Relaxed point defects in BaGeLi2S4 (I-42m)

Each is one defect in a periodic cell, named by the atoms that it adds and removes. Nearby atoms may have rearranged, and its site needn't be the most stable one. Unless it was free, the lattice is the bulk crystal's, which may come from another functional.

One S vacancy (Ba6Ge6Li12S23, charge +2), loosely relaxed in r2SCAN:
47
Lattice="-6.6682 0 8.1414 -6.6682 0 -8.1414 -3.3341 -10.0022 -4.0707" pbc="T T T"
S -8.695 -4.577 -6.871
S -11.266 -8.67 -6.821
Li -13.422 -9.991 -6.055
Li -6.591 -9.921 -6.061
Li -6.61 -3.389 -6.11
Li -9.905 -6.57 -6.003
S -7.913 -7.936 -5.373
S -7.926 -1.268 -5.388
S -12.052 -5.46 -5.315
S -5.328 -5.404 -5.337
Ge -6.64 -6.667 -4.065
Ba -10.03 -3.364 -4.076
Ba -9.918 -9.962 -3.993
Ge -13.374 -6.716 -4.046
Ge -7.045 -0.355 -3.688
S -5.356 -7.973 -2.77
S -7.943 -5.401 -2.796
S -5.351 -1.251 -2.774
S -12.154 -8.013 -2.707
S -14.673 -5.481 -2.726
Li -3.587 -6.356 -2.357
Li -13.364 -3.349 -2.076
Li -6.715 -9.962 -2.031
Li -10.028 -6.67 -2.024
Li -6.713 -3.378 -1.97
S -8.707 -8.696 -1.283
S -11.287 -4.578 -1.292
S -4.67 -4.537 -1.279
S -8.706 -1.98 -1.289
S -2.084 -2.041 -1.348
Ba -13.319 -6.638 0.016
Ba -6.681 -6.637 -0.004
Ge -10.007 -3.296 -0.016
Ge -3.327 -3.309 -0.011
S -11.272 -8.72 1.243
S -8.716 -4.568 1.258
S -11.295 -1.996 1.275
S -4.566 -2.042 1.312
Li -9.686 -0.244 1.742
Li -9.98 -6.664 1.981
Li -6.602 -3.367 1.99
S -7.981 -7.958 2.784
S -7.845 -1.346 2.765
Ba -9.955 -3.304 4.028
Ge -6.639 -0.003 4.054
S -5.381 -1.281 5.357
Ba -6.698 -0.022 8.035

One S vacancy (Ba6Ge6Li12S23, charge -2), relaxed in r2SCAN:
47
Lattice="-6.6682 0 8.1414 -6.6682 0 -8.1414 -3.3341 -10.0022 -4.0707" pbc="T T T"
Ge -9.802 -9.795 -8.347
Ba -6.669 -6.677 -8.077
Ba -6.76 -0.038 -8.056
S -11.364 -8.796 -6.877
S -8.794 -4.653 -6.863
Li -10.079 -6.783 -6.212
Li -13.369 -9.949 -6.141
Li -6.694 -3.382 -6.021
S -8.065 -8.039 -5.765
S -5.359 -5.362 -5.46
S -12.094 -5.395 -5.29
S -7.895 -1.39 -5.302
Ba -9.863 -9.928 -4.23
Ba -3.419 -3.326 -4.075
Ge -6.703 -6.798 -4.016
Ge -13.378 -6.703 -4.038
Ba -9.955 -3.338 -4.038
S -5.416 -1.345 -2.798
S -12.109 -7.995 -2.738
S -14.643 -5.438 -2.708
S -8.055 -5.243 -2.596
S -5.045 -8.063 -2.405
Li -3.432 -0.046 -2.168
Li -3.449 -6.445 -2.06
Li -13.359 -3.318 -2.051
Li -6.765 -3.252 -2.062
Li -9.972 -6.575 -1.985
S -8.713 -8.722 -1.325
S -4.679 -4.531 -1.27
S -2.04 -2.068 -1.307
S -11.348 -4.542 -1.247
S -8.802 -1.9 -1.152
Ba -6.648 -6.688 -0.022
Ge -10.029 -3.302 0.045
Ge -3.346 -3.303 0.011
S -11.261 -8.753 1.274
S -8.71 -4.581 1.295
S -11.303 -2.012 1.349
S -4.592 -2.011 1.309
Li -9.633 -0.281 1.541
Li -6.623 -3.332 1.982
Li -10.045 -6.621 2.057
Li -3.135 -0.009 2.202
S -8.029 -7.96 2.847
S -7.874 -1.345 2.775
Ge -6.64 -0.004 4.047
S -5.377 -1.273 5.36

One S vacancy (Ba6Ge6Li12S23, charge +1, atomic moments summing to 0.6 μB), relaxed in r2SCAN:
47
Lattice="-6.6682 0 8.1414 -6.6682 0 -8.1414 -3.3341 -10.0022 -4.0707" pbc="T T T"
Ge -9.997 -9.968 -8.16
Ba -6.668 -6.669 -8.109
S -11.258 -8.682 -6.854
S -8.741 -4.626 -6.853
Li -13.345 -9.992 -6.128
Li -6.678 -3.34 -6.084
Li -10.008 -6.646 -6.043
S -7.917 -7.941 -5.358
S -7.934 -1.264 -5.373
S -12.084 -5.416 -5.266
S -5.35 -5.389 -5.339
Ba -9.94 -9.986 -4.075
Ge -6.648 -6.66 -4.061
Ba -9.998 -3.332 -4.056
Ge -13.385 -6.72 -4.028
S -5.362 -7.956 -2.764
S -7.939 -5.395 -2.777
S -5.359 -1.23 -2.804
S -12.143 -8.019 -2.709
S -14.694 -5.499 -2.701
Li -3.586 -6.384 -2.267
Li -13.348 -3.373 -2.069
Li -6.704 -3.289 -2.058
Li -6.662 -9.999 -2.004
Li -10.016 -6.674 -2.022
Li -3.31 -0.001 -2.024
S -8.709 -8.713 -1.292
S -11.291 -4.603 -1.262
S -4.696 -4.523 -1.276
S -2.049 -2.084 -1.317
S -8.727 -2.011 -1.261
Ba -0.046 -0.045 -0.056
Ba -6.681 -6.651 0.024
Ge -10.003 -3.314 0.011
Ge -3.335 -3.323 0.005
S -11.283 -8.743 1.257
S -8.734 -4.593 1.307
S -11.296 -2.026 1.306
S -4.581 -2.044 1.311
Li -9.711 -0.241 1.753
Li -9.995 -6.679 2.021
Li -6.622 -3.362 2.003
S -7.977 -7.979 2.803
S -7.857 -1.344 2.765
Ba -9.979 -3.293 4.065
Ge -6.641 -0.009 4.056
S -5.382 -1.283 5.367

One Ba vacancy (Ba5Ge6Li12S24, charge -2), loosely relaxed in r2SCAN:
47
Lattice="-6.6682 0 8.1414 -6.6682 0 -8.1414 -3.3341 -10.0022 -4.0707" pbc="T T T"
S -8.718 -8.686 -9.301
Ba -6.672 -6.653 -8.139
S -8.724 -4.596 -6.875
S -11.306 -8.757 -6.78
Li -9.989 -6.688 -6.158
Li -6.694 -3.198 -6.218
Li -6.53 -9.952 -6.021
S -12.033 -5.391 -5.405
S -7.939 -7.922 -5.335
S -5.411 -5.363 -5.336
S -7.94 -1.301 -5.236
Ba -10.004 -9.997 -4.077
Ge -13.35 -6.674 -4.133
Ba -9.999 -3.337 -4.08
Ba -3.338 -3.291 -4.072
Ge -6.644 -6.676 -4.025
Ge -6.658 -0.003 -4.011
S -5.355 -7.978 -2.813
S -12.067 -7.918 -2.803
S -14.579 -5.364 -2.819
S -7.956 -5.391 -2.754
S -5.357 -1.265 -2.706
Li -3.294 -6.795 -2.192
Li -13.474 -9.956 -2.146
Li -10.009 -6.679 -2.002
Li -6.658 -3.34 -2.04
Li -13.305 -3.206 -1.937
Li -10.141 -0.049 -1.925
S -8.689 -8.756 -1.38
S -4.6 -4.664 -1.307
S -11.278 -4.595 -1.266
S -8.721 -2.08 -1.253
S -2.02 -2.037 -1.296
Ge -3.312 -3.328 -0.076
Ba -6.667 -6.743 -0.004
Ge -10.014 -3.326 0.062
S -11.28 -8.687 1.147
S -4.606 -2.078 1.237
S -8.738 -4.665 1.308
S -11.308 -2.035 1.28
Li -3.186 -0.055 1.894
Li -6.678 -3.334 2.02
Li -10.04 -6.796 2.165
S -7.973 -1.262 2.705
S -7.985 -7.979 2.815
Ge -6.668 0.001 4.001
S -5.392 -1.305 5.232

One Ba vacancy (Ba5Ge6Li12S24, charge -1, atomic moments summing to 0.6 μB), loosely relaxed in r2SCAN:
47
Lattice="-6.6682 0 8.1414 -6.6682 0 -8.1414 -3.3341 -10.0022 -4.0707" pbc="T T T"
S -8.728 -8.685 -9.299
Ge -9.995 -9.999 -8.072
Ba -6.673 -6.636 -8.14
S -8.722 -4.583 -6.878
S -11.305 -8.748 -6.769
Li -9.985 -6.68 -6.161
Li -6.685 -3.195 -6.221
Li -6.547 -9.948 -6.019
S -7.941 -7.927 -5.356
S -12.027 -5.391 -5.393
S -5.416 -5.371 -5.345
S -7.929 -1.3 -5.239
Ba -10.005 -9.996 -4.076
Ge -13.338 -6.67 -4.119
Ba -9.986 -3.347 -4.055
Ba -3.342 -3.31 -4.081
Ge -6.655 -6.678 -4.044
S -5.351 -7.98 -2.835
S -12.064 -7.926 -2.793
S -14.585 -5.365 -2.819
S -7.952 -5.405 -2.753
S -5.36 -1.27 -2.706
Li -13.489 -9.946 -2.166
Li -3.291 -6.794 -2.189
Li -10.009 -6.672 -2.021
Li -6.664 -3.35 -2.038
Li -13.306 -3.228 -1.94
Li -10.123 -0.057 -1.907
S -8.686 -8.754 -1.374
S -4.606 -4.662 -1.313
S -11.279 -4.596 -1.274
S -8.714 -2.086 -1.257
S -2.031 -2.036 -1.292
Ge -3.33 -3.332 -0.068
Ba -6.663 -6.728 0.012
Ge -10.014 -3.331 0.054
S -11.257 -8.705 1.178
S -8.737 -4.659 1.31
S -4.605 -2.073 1.253
S -11.305 -2.024 1.264
Li -3.175 -0.058 1.883
Li -6.676 -3.347 2.01
Li -10.04 -6.772 2.166
S -7.975 -1.27 2.703
S -7.977 -7.975 2.818
Ge -6.673 0 3.978
S -5.418 -1.286 5.26

One Ge vacancy (Ba6Ge5Li12S24, charge -4), loosely relaxed in r2SCAN:
47
Lattice="-6.6682 0 8.1414 -6.6682 0 -8.1414 -3.3341 -10.0022 -4.0707" pbc="T T T"
S -8.555 -8.625 -9.634
Ba -6.749 -6.782 -8.223
Ba -6.665 0 -7.877
S -8.792 -4.764 -6.866
S -11.442 -8.625 -6.67
Li -13.311 -9.877 -6.101
Li -10.152 -6.758 -6.143
Li -6.807 -3.289 -6.132
S -8.095 -1.416 -5.572
S -7.906 -7.926 -5.373
S -5.389 -5.354 -5.352
S -12.118 -5.267 -5.354
Ge -13.337 -6.628 -4.078
Ge -6.666 -6.648 -4.071
Ba -9.923 -3.255 -4.147
Ba -3.418 -3.235 -3.982
S -11.939 -7.857 -2.856
S -5.422 -7.919 -2.761
S -7.933 -5.356 -2.782
S -5.246 -1.396 -2.588
Li -13.359 -9.885 -2.067
Li -9.954 -6.635 -2.08
Li -3.179 -6.751 -2.021
Li -13.262 -3.325 -2.048
Li -6.528 -3.278 -2.023
Li -3.369 -0.134 -2.015
S -8.72 -8.734 -1.315
S -4.55 -4.757 -1.281
S -11.287 -4.65 -1.271
S -8.755 -2.092 -1.314
S -1.935 -2.145 -1.219
Ba -6.668 -0.001 -0.273
Ge -10.003 -9.989 -0.007
Ge -10.002 -3.356 -0.006
Ge -3.332 -3.389 -0.004
Ba -6.59 -6.769 0.077
S -4.722 -2.145 1.215
S -11.277 -8.73 1.302
S -8.723 -4.641 1.275
S -11.243 -2.091 1.304
Li -6.739 -3.322 2.028
Li -3.294 -0.134 2.013
Li -10.047 -6.635 2.068
S -8.064 -7.859 2.843
S -7.961 -1.249 2.773
S -7.886 -5.262 5.332
S -5.374 -1.245 5.36

One Ge vacancy (Ba6Ge5Li12S24, charge -3, atomic moments summing to 0.6 μB), relaxed in r2SCAN:
47
Lattice="-6.6682 0 8.1414 -6.6682 0 -8.1414 -3.3341 -10.0022 -4.0707" pbc="T T T"
Ba -10 -9.998 -11.993
S -8.577 -8.666 -9.582
Ba -6.734 -6.761 -8.194
S -8.781 -4.724 -6.852
S -11.42 -8.672 -6.727
Li -10.117 -6.77 -6.161
Li -13.314 -9.917 -6.116
Li -6.781 -3.268 -6.105
S -8.081 -1.365 -5.507
S -7.915 -7.927 -5.369
S -5.392 -5.361 -5.365
S -12.106 -5.305 -5.365
Ge -13.339 -6.636 -4.076
Ge -6.665 -6.648 -4.073
Ba -9.946 -3.271 -4.133
Ba -3.397 -3.257 -4.01
S -11.963 -7.884 -2.855
S -5.415 -7.92 -2.765
S -7.935 -5.36 -2.781
S -14.571 -5.302 -2.794
S -5.258 -1.357 -2.63
Li -13.355 -9.912 -2.058
Li -9.964 -6.645 -2.082
Li -6.558 -3.265 -2.055
Li -3.215 -6.763 -1.992
Li -13.286 -3.331 -2.036
Li -3.362 -0.097 -2.025
S -8.724 -8.736 -1.32
S -4.561 -4.712 -1.289
S -11.283 -4.642 -1.286
S -8.75 -2.092 -1.315
S -1.96 -2.118 -1.216
Ba -6.667 0 -0.221
Ge -10.002 -9.991 -0.008
Ba -6.604 -6.748 0.043
Ge -10.004 -3.355 -0.004
Ge -3.332 -3.379 0
S -4.69 -2.11 1.219
S -11.271 -8.735 1.31
S -8.723 -4.635 1.283
S -11.251 -2.086 1.303
Li -6.718 -3.323 2.017
Li -3.299 -0.093 2.024
Li -10.034 -6.646 2.067
S -8.031 -7.891 2.838
S -7.951 -1.253 2.763
S -5.386 -1.255 5.366

One interstitial S atom (Ba6Ge6Li12S25, charge -2), loosely relaxed in r2SCAN:
49
Lattice="-6.6682 0 8.1414 -6.6682 0 -8.1414 -3.3341 -10.0022 -4.0707" pbc="T T T"
S -8.569 -8.835 -9.379
Ge -10.222 -9.879 -8.245
S -8.89 -4.781 -6.896
Li -7.007 -3.175 -6.65
S -11.194 -8.772 -6.533
Li -9.921 -6.803 -5.975
S -5.723 -4.918 -5.942
S -7.674 -7.977 -5.289
S -12.045 -5.453 -5.308
S -7.879 -1.666 -5.102
Ge -6.383 -6.375 -4.404
Ba -3.556 -3.513 -4.113
S -4.232 -6.757 -3.983
Ge -13.343 -6.713 -4.02
Ba -9.954 -3.51 -3.999
Ba -3.517 -9.818 -3.918
S -12.006 -8.001 -2.778
S -7.706 -5.495 -2.825
S -5.39 -1.208 -2.792
S -14.548 -5.364 -2.735
Li -6.658 -3.238 -2.205
Li -9.908 -6.747 -2.065
Li -3.32 -0.109 -2.145
Li -13.294 -3.335 -2.049
Li -9.967 -0.073 -1.885
Li -3.454 -6.812 -1.796
S -5.147 -8.613 -1.573
S -8.745 -8.781 -1.28
S -11.201 -4.69 -1.31
S -4.751 -4.579 -1.255
S -8.652 -2.123 -1.294
S -2.034 -2.135 -1.143
Ba -13.341 -6.732 -0.073
Ge -3.44 -3.402 0.038
Ge -9.984 -3.344 -0.017
Ba -6.523 -0.102 0.032
Ba -6.646 -6.746 0.138
S -11.264 -1.959 1.13
S -11.286 -8.804 1.248
S -8.75 -4.634 1.312
S -4.645 -2.165 1.431
Li -10.016 -6.709 1.998
Li -6.698 -3.422 2.107
Li -9.946 -0.086 2.057
Li -3.361 -0.306 2.444
S -7.913 -8.03 2.836
S -7.969 -1.402 2.825
Ge -6.676 -0.08 4.059
S -5.348 -1.314 5.346

One interstitial S atom (Ba6Ge6Li12S25, charge -1, atomic moments summing to 0.6 μB), relaxed in r2SCAN:
49
Lattice="-6.6682 0 8.1414 -6.6682 0 -8.1414 -3.3341 -10.0022 -4.0707" pbc="T T T"
S -8.621 -8.866 -9.341
S -8.808 -4.696 -6.858
S -11.192 -8.792 -6.714
Li -6.858 -3.151 -6.434
Li -9.937 -6.759 -6.035
S -5.634 -5.009 -5.907
S -7.767 -7.971 -5.321
S -12.031 -5.463 -5.327
S -7.915 -1.42 -5.185
Ge -6.501 -6.395 -4.398
Ba -3.47 -3.552 -4.08
Ba -3.456 -9.901 -3.956
Ge -13.33 -6.725 -4.04
Ba -9.97 -3.434 -4.021
Ge -6.625 -0.074 -3.977
S -4.391 -6.871 -3.878
S -12.018 -8.005 -2.771
S -7.765 -5.45 -2.835
S -14.564 -5.417 -2.734
S -5.326 -1.352 -2.692
Li -9.929 -6.728 -2.071
Li -3.282 -0.082 -2.085
S -5.34 -8.367 -2.017
Li -13.309 -3.353 -2.03
Li -6.654 -3.361 -2.025
Li -9.975 -0.079 -1.948
Li -3.372 -6.764 -1.743
S -8.756 -8.789 -1.264
S -11.21 -4.67 -1.321
S -8.661 -2.118 -1.275
S -4.685 -4.636 -1.209
S -2.041 -2.118 -1.206
Ba -13.329 -6.722 -0.078
Ge -9.992 -3.358 -0.003
Ge -3.389 -3.375 0.04
Ba -6.591 -0.066 0.042
Ba -6.67 -6.748 0.105
S -11.261 -1.992 1.191
S -11.298 -8.796 1.262
S -8.744 -4.656 1.311
S -4.642 -2.134 1.387
Li -10.056 -6.726 2.031
Li -6.687 -3.418 2.088
Li -9.951 -0.086 2.059
Li -3.421 -0.199 2.252
S -7.906 -8.033 2.815
S -7.973 -1.399 2.829
Ge -6.688 -0.087 4.081
S -5.373 -1.32 5.38

One interstitial Ba atom (Ba7Ge6Li12S24, charge +2), loosely relaxed in r2SCAN:
49
Lattice="-6.6682 0 8.1414 -6.6682 0 -8.1414 -3.3341 -10.0022 -4.0707" pbc="T T T"
S -8.681 -8.741 -9.436
Ba -6.662 -6.726 -8.12
S -11.077 -8.674 -6.795
S -8.691 -4.68 -6.801
Li -6.58 -3.483 -6.116
Li -9.923 -6.678 -6.041
S -12.075 -5.406 -5.381
S -7.946 -7.993 -5.301
S -5.333 -5.515 -5.267
S -7.742 -1.419 -5.339
Li -12.777 -9.493 -4.967
Ba -16.492 -9.964 -4.12
Ge -13.394 -6.672 -4.145
Ba -3.345 -3.375 -4.056
Ge -6.65 -6.772 -4.001
Ba -9.996 -3.58 -3.995
Ge -6.522 -0.039 -4.039
S -12.153 -8.097 -2.973
S -14.683 -5.49 -2.8
S -5.467 -8.143 -2.675
S -7.927 -5.458 -2.732
S -5.329 -1.328 -2.72
Li -10.143 -6.656 -2.095
Li -6.729 -3.289 -2.083
Li -3.384 -0.009 -2.057
Li -3.407 -6.747 -1.991
Li -13.485 -3.452 -1.898
S -11.329 -4.628 -1.261
S -4.6 -4.554 -1.254
S -8.824 -1.936 -1.342
S -9.067 -8.589 -1.187
S -2.11 -1.964 -1.043
Ba -6.674 -6.451 -0.013
Ge -10.035 -3.294 -0.025
Ge -3.343 -3.389 0.128
Ba -6.493 -0.113 0.103
Li -2.74 -0.594 0.971
S -8.733 -4.539 1.267
S -11.319 -2.09 1.295
S -11.41 -8.773 1.422
S -4.556 -2.107 1.522
Li -10.014 -6.68 1.9
Li -10.083 -0.068 2.112
Li -6.718 -3.304 2.216
S -7.916 -7.958 2.59
S -8.103 -1.278 2.712
Ge -6.948 -0.031 4.098
Ba -3.429 -0.039 4.095
S -5.74 -1.499 5.29

One interstitial Ge atom (Ba6Ge7Li12S24, charge +4), loosely relaxed in r2SCAN:
49
Lattice="-6.6682 0 8.1414 -6.6682 0 -8.1414 -3.3341 -10.0022 -4.0707" pbc="T T T"
S -8.887 -8.72 -9.378
Ge -13.331 -9.991 -8.112
S -11.743 -8.902 -6.92
S -8.607 -4.587 -6.921
Li -6.426 -3.57 -6.424
Li -9.8 -6.555 -6.015
S -11.985 -5.527 -5.362
S -5.375 -5.491 -5.38
S -7.919 -8.14 -5.308
S -8.439 -1.101 -5.273
Ba -3.365 -9.85 -4.071
Ge -13.32 -6.746 -4.075
Ge -6.678 -6.721 -4.083
Ba -9.988 -3.604 -4.087
Ge -6.778 -0.015 -4.073
Li -6.734 -9.944 -3.1
S -5.533 -1.324 -2.867
S -11.575 -1.119 -2.86
S -12.078 -8.152 -2.834
S -14.614 -5.498 -2.792
S -8.012 -5.512 -2.792
S -5.417 -7.922 -2.716
Li -10.209 -6.55 -2.159
Li -6.712 -3.421 -2.154
Li -3.316 -0.045 -2.236
Li -3.377 -6.606 -2.045
Li -13.536 -3.57 -1.813
S -8.752 -2.132 -1.363
S -4.565 -4.537 -1.338
S -2.033 -1.944 -1.28
S -8.243 -8.907 -1.196
S -11.388 -4.591 -1.228
Li -10.026 -0.044 -0.825
Ba -13.335 -6.784 -0.011
Ba -6.665 -6.36 0.001
Ge -10.035 -3.324 -0.004
Ge -3.277 -3.319 -0.023
Ba -6.672 -0.218 -0.016
S -11.121 -8.721 1.221
S -11.263 -1.893 1.212
S -8.766 -4.527 1.344
S -4.561 -2.108 1.321
Li -9.942 -6.62 2.033
Li -6.596 -3.417 2.124
Li -10.004 -0.041 2.266
S -7.917 -7.966 2.723
S -7.78 -1.338 2.851
Ba -10.002 -3.381 4.063
Ge -6.559 -0.026 4.072

One interstitial Ge atom (Ba6Ge7Li12S24, charge +2), loosely relaxed in r2SCAN:
49
Lattice="-6.6682 0 8.1414 -6.6682 0 -8.1414 -3.3341 -10.0022 -4.0707" pbc="T T T"
S -8.774 -8.785 -9.418
Ba -6.693 -6.731 -8.165
S -8.677 -4.655 -6.89
S -11.156 -8.693 -6.684
Li -9.899 -6.654 -6.094
Li -6.671 -3.439 -6.096
S -7.905 -7.988 -5.372
S -12.108 -5.451 -5.447
S -5.347 -5.444 -5.402
S -8.114 -1.236 -5.136
Li -12.859 -9.487 -4.664
Ge -13.35 -6.713 -4.14
Ge -6.626 -6.708 -4.101
Ba -10.031 -3.575 -4.141
Ge -6.646 -0.015 -3.978
Ge -10.054 -0.231 -3.144
S -12.089 -8.083 -2.887
S -5.387 -7.987 -2.779
S -14.658 -5.525 -2.839
S -7.917 -5.435 -2.801
S -5.365 -1.361 -2.787
Li -3.363 -6.731 -2.05
Li -6.582 -3.431 -2.141
Li -3.315 -0.054 -2.084
Li -9.959 -6.737 -2.038
Li -13.443 -3.505 -2.02
S -11.331 -4.653 -1.353
S -8.984 -1.788 -1.402
S -8.683 -8.816 -1.279
S -4.58 -4.664 -1.324
S -2.05 -2.111 -1.328
Ba -6.622 -6.682 -0.057
Ge -10.147 -3.295 -0.079
Ge -3.31 -3.394 -0.032
Ba -6.459 -0.095 0.008
Ba -0.072 -0.026 -0.013
S -8.695 -4.511 1.074
S -11.29 -8.775 1.242
S -11.368 -2.061 1.288
S -4.547 -2.139 1.319
Li -10.004 -6.677 1.887
Li -3.324 -0.027 1.91
Li -6.657 -3.349 1.985
Li -10.076 -0.084 2.239
S -7.93 -8.066 2.683
S -7.979 -1.314 2.674
Ba -9.973 -3.411 4.019
Ge -6.746 -0.058 3.995
S -5.539 -1.461 5.282

One interstitial Ge atom (Ba6Ge7Li12S24, charge +3, atomic moments summing to 0.7 μB), relaxed in r2SCAN:
49
Lattice="-6.6682 0 8.1414 -6.6682 0 -8.1414 -3.3341 -10.0022 -4.0707" pbc="T T T"
S -8.748 -8.768 -9.499
Ba -6.75 -6.639 -8.2
S -11.231 -8.781 -6.888
S -8.707 -4.609 -6.911
Li -9.913 -6.608 -6.156
Li -6.706 -3.345 -6.131
S -7.956 -7.951 -5.455
S -12.041 -5.536 -5.471
S -14.41 -8.365 -5.398
S -5.411 -5.382 -5.445
S -8.01 -1.316 -5.35
Ge -6.694 -6.664 -4.159
Ba -10.038 -3.449 -4.188
Ge -6.624 -0.094 -4.159
Ge -13.19 -6.834 -4.128
S -14.634 -5.632 -2.991
S -7.954 -5.373 -2.854
S -5.307 -1.319 -2.883
S -12.024 -8.136 -2.776
S -5.456 -7.961 -2.846
Ge -9.992 -0.042 -2.613
Li -6.482 -3.44 -2.277
Li -3.378 -6.758 -2.141
Li -9.954 -6.698 -2.064
Li -13.444 -3.52 -2.122
Li -3.335 -0.035 -2.021
S -4.546 -4.683 -1.395
S -11.338 -4.598 -1.377
S -2.039 -2.137 -1.428
S -8.655 -8.758 -1.288
S -8.92 -1.759 -1.324
Li -13.281 -9.998 -1.156
Ge -10.032 -9.988 -0.089
Ba -6.63 -6.612 -0.146
Ge -3.313 -3.382 -0.095
Ge -10.156 -3.296 -0.062
Ba -6.469 -0.034 -0.036
Ba -0.195 -0.045 -0.023
Li -10.001 -0.074 0.306
S -8.718 -4.539 1.072
S -11.358 -8.755 1.175
S -4.576 -2.119 1.22
S -11.293 -1.959 1.279
Li -10.186 -6.601 1.754
Li -6.633 -3.37 1.93
Li -3.338 -0.04 2.005
S -7.894 -1.339 2.718
Ba -9.953 -3.461 3.978
S -5.443 -1.308 5.333

One interstitial Ge atom (Ba6Ge7Li12S24, charge +1, atomic moments summing to 0.5 μB), loosely relaxed in r2SCAN:
49
Lattice="-6.6682 0 8.1414 -6.6682 0 -8.1414 -3.3341 -10.0022 -4.0707" pbc="T T T"
S -8.687 -8.776 -9.449
S -8.686 -4.665 -6.909
S -11.095 -8.701 -6.813
Li -9.925 -6.671 -6.095
Li -6.632 -3.414 -6.135
S -12.104 -5.411 -5.405
S -7.824 -1.378 -5.37
S -7.913 -7.975 -5.348
S -5.364 -5.442 -5.348
Li -12.848 -9.256 -5.056
Ba -9.962 -3.509 -4.16
Ge -13.401 -6.594 -4.067
Ge -6.593 -0.064 -4.075
Ge -6.629 -6.728 -4.046
Ge -10.262 -0.447 -3.145
S -12.098 -8.061 -2.965
S -7.928 -5.462 -2.757
S -5.341 -1.348 -2.772
S -5.396 -8.027 -2.737
S -14.637 -5.413 -2.69
Li -9.983 -6.746 -2.082
Li -6.627 -3.416 -2.133
Li -3.355 -6.738 -2.023
Li -3.326 -0.043 -2.048
Li -13.434 -3.501 -1.86
S -8.925 -1.864 -1.452
S -8.718 -8.858 -1.258
S -11.292 -4.683 -1.346
S -4.628 -4.675 -1.298
S -2.072 -2.092 -1.292
Ge -10.075 -3.315 -0.105
Ba -6.649 -6.759 0.008
Ba -13.337 -6.747 -0.005
Ge -3.338 -3.399 -0.033
Ba -6.498 -0.099 -0.014
Ba -0.026 -0.021 -0.009
S -8.673 -4.52 1.113
S -11.319 -2.102 1.243
S -11.301 -8.763 1.269
S -4.563 -2.134 1.321
Li -10.028 -6.608 1.917
Li -6.643 -3.338 2.015
Li -10.059 -0.064 2.049
Li -3.248 -0.162 2.105
S -8.026 -1.302 2.659
S -8.086 -7.816 2.816
Ge -6.807 -0.066 4.005
Ba -9.974 -3.396 4.051
S -5.689 -1.537 5.31

S in place of one Li atom (Ba6Ge6Li11S25, charge +1), loosely relaxed in r2SCAN:
48
Lattice="-6.6682 0 8.1414 -6.6682 0 -8.1414 -3.3341 -10.0022 -4.0707" pbc="T T T"
S -9.017 -8.686 -9.645
S -8.751 -4.629 -6.89
S -11.301 -8.721 -6.791
Li -13.365 -9.976 -6.063
Li -6.602 -9.999 -6.138
Li -9.988 -6.665 -6.111
Li -6.685 -3.34 -6.14
S -12.003 -5.443 -5.354
S -5.349 -5.392 -5.396
S -8.002 -1.317 -5.352
S -7.875 -7.972 -5.308
Ge -6.688 -6.548 -4.128
Ge -13.318 -6.657 -4.038
Ba -10.025 -3.385 -4.043
Ba -3.306 -3.408 -4.014
Ge -6.815 -0.03 -4.028
S -5.334 -1.155 -2.887
S -12.071 -7.995 -2.753
S -7.918 -5.364 -2.762
S -5.484 -8.054 -2.745
S -14.465 -5.303 -2.742
Li -6.727 -3.178 -2.07
Li -10.016 -6.685 -2.013
Li -13.267 -3.307 -2.037
S -3.716 -7.165 -1.916
S -8.704 -8.699 -1.284
S -4.826 -4.396 -1.272
S -2.082 -2.066 -1.296
S -11.252 -4.61 -1.243
S -8.74 -2.001 -1.246
Ge -9.995 -9.992 -0.021
Ba -13.358 -6.663 -0.05
Ge -9.987 -3.322 0.039
Ge -3.386 -3.318 0.004
Ba -6.608 -0.01 0.029
Ba -6.64 -6.62 0.052
S -11.276 -8.709 1.26
S -8.714 -4.595 1.331
S -11.295 -2.042 1.317
S -4.612 -2.063 1.364
Li -9.784 -0.165 1.802
Li -9.953 -6.682 2.018
Li -6.633 -3.373 2.055
Li -3.46 -0.163 2.286
S -7.948 -7.936 2.827
S -7.902 -1.326 2.794
S -5.355 -1.254 5.33
Ba -6.683 -0.069 8.014

S in place of one Li atom (Ba6Ge6Li11S25, charge +3), relaxed in r2SCAN:
48
Lattice="-6.6682 0 8.1414 -6.6682 0 -8.1414 -3.3341 -10.0022 -4.0707" pbc="T T T"
S -9.096 -8.254 -9.486
Ge -10.31 -9.903 -8.136
S -11.399 -8.656 -6.743
S -8.582 -4.63 -6.731
Li -6.633 -9.93 -6.12
Li -13.419 -9.981 -6.023
Li -9.991 -6.662 -6.023
Li -6.574 -3.289 -6.03
S -8.059 -1.235 -5.413
S -12.095 -5.426 -5.26
S -5.299 -5.377 -5.266
S -7.87 -7.93 -5.228
Ba -9.971 -9.996 -4.092
Ge -13.34 -6.736 -3.989
Ge -6.67 -6.54 -4.011
Ba -10.052 -3.371 -4.034
S -5.355 -1.018 -3.07
S -12.083 -8.006 -2.693
S -7.889 -5.285 -2.683
S -5.417 -7.888 -2.617
S -14.561 -5.391 -2.631
S -3.417 -6.689 -2.387
Li -6.845 -3.085 -2.247
Li -9.999 -6.672 -2.042
Li -13.222 -3.26 -2.003
S -8.687 -8.757 -1.352
S -2.036 -2.122 -1.379
S -4.302 -5.096 -1.299
S -11.278 -4.606 -1.275
S -8.761 -1.984 -1.278
Ge -3.068 -3.439 0.014
Ge -10.015 -3.305 -0.003
Ba -13.222 -6.672 0.082
Ba -6.818 -6.675 0.117
S -4.716 -2.385 0.987
S -11.245 -8.757 1.274
S -8.78 -4.59 1.319
S -11.292 -1.997 1.285
Li -9.743 -0.182 1.827
Li -6.706 -3.454 2.043
Li -10.012 -6.671 2.066
Li -3.575 -0.296 2.077
S -7.815 -1.349 2.732
S -8.038 -7.932 2.906
Ba -9.938 -3.262 3.998
Ge -6.628 -0.011 4.039
S -5.345 -1.25 5.346
Ba -6.714 -0.05 8.078
